Relaxed crystal structures

Rb2FeI4 (P21), relaxed in r2SCAN+rVV10:
{"group": "P2_1", "cell": {"a": 7.573, "b": 8.086, "c": 10.28, "beta": 109.92}, "sites": [["Rb", "2a", 0.1984, 0, 0.0396], ["Rb", "2a", 0.2884, 0.0045, 0.5832], ["Fe", "2a", 0.2051, 0.4873, 0.7886], ["I", "2a", 0.0321, 0.7385, 0.2779], ["I", "2a", 0.0121, 0.2494, 0.2741], ["I", "2a", 0.3728, 0.4723, 0.059], ["I", "2a", 0.4169, 0.4887, 0.6345]]}

RbVI3 (P63/mmc), relaxed in r2SCAN+U:
{"group": "P6_3/mmc", "cell": {"a": 8.138, "c": 6.841}, "sites": [["Rb", "2d", "1/3", "2/3", 0.75], ["V", "2a", 0, 0, 0], ["I", "6h", 0.1636, 0.3272, 0.25]]}

Rb3Mo2I9 (R3m), relaxed in r2SCAN+rVV10:
{"group": "R3m", "cell": {"a": 8.016, "c": 29.663}, "sites": [["Rb", "3a", 0, 0, 0.004], ["Rb", "3a", 0, 0, 0.2476], ["Rb", "3a", 0, 0, 0.7913], ["Mo", "3a", 0, 0, 0.4042], ["Mo", "3a", 0, 0, 0.5122], ["I", "9b", 0.1635, 0.8365, 0.3506], ["I", "9b", 0.8316, 0.1684, 0.4581], ["I", "9b", 0.1656, 0.8344, 0.5643]]}

Rb3Mo2I9 (R3m), relaxed in r2SCAN+rVV10:
{"group": "R3m", "cell": {"a": 7.991, "c": 30.401}, "sites": [["Rb", "3a", 0, 0, 0.004], ["Rb", "3a", 0, 0, 0.2471], ["Rb", "3a", 0, 0, 0.7908], ["Mo", "3a", 0, 0, 0.3976], ["Mo", "3a", 0, 0, 0.5169], ["I", "9b", 0.1655, 0.8345, 0.3479], ["I", "9b", 0.8382, 0.1618, 0.4571], ["I", "9b", 0.1679, 0.8321, 0.5647]]}

RbNbI3 (P63/mmc), relaxed in r2SCAN+rVV10:
{"group": "P6_3/mmc", "cell": {"a": 8.232, "c": 6.36}, "sites": [["Rb", "2d", "1/3", "2/3", 0.75], ["Nb", "2a", 0, 0, 0], ["I", "6h", 0.171, 0.342, 0.25]]}

Rb2Fe3Te4 (Ibam), relaxed in r2SCAN+rVV10:
{"group": "Ibam", "cell": {"a": 5.975, "b": 12.3, "c": 14.794}, "sites": [["Rb", "8j", 0.2485, 0.1262, 0], ["Fe", "4b", 0.5, 0, 0.25], ["Fe", "8g", 0, 0.2508, 0.25], ["Te", "16k", 0.2506, 0.3763, 0.1479]]}

RbTiI3 (P63/mmc), relaxed in r2SCAN+rVV10:
{"group": "P6_3/mmc", "cell": {"a": 8.1, "c": 6.644}, "sites": [["Rb", "2d", "1/3", "2/3", 0.75], ["Ti", "2a", 0, 0, 0], ["I", "6h", 0.1684, 0.3368, 0.25]]}

Rb3W2I9 (R3m), relaxed in r2SCAN+rVV10:
{"group": "R3m", "cell": {"a": 8.106, "c": 28.554}, "sites": [["Rb", "3a", 0, 0, 0.004], ["Rb", "3a", 0, 0, 0.2477], ["Rb", "3a", 0, 0, 0.792], ["W", "3a", 0, 0, 0.4119], ["W", "3a", 0, 0, 0.5065], ["I", "9b", 0.1608, 0.8392, 0.354], ["I", "9b", 0.8252, 0.1748, 0.4591], ["I", "9b", 0.1625, 0.8375, 0.5631]]}
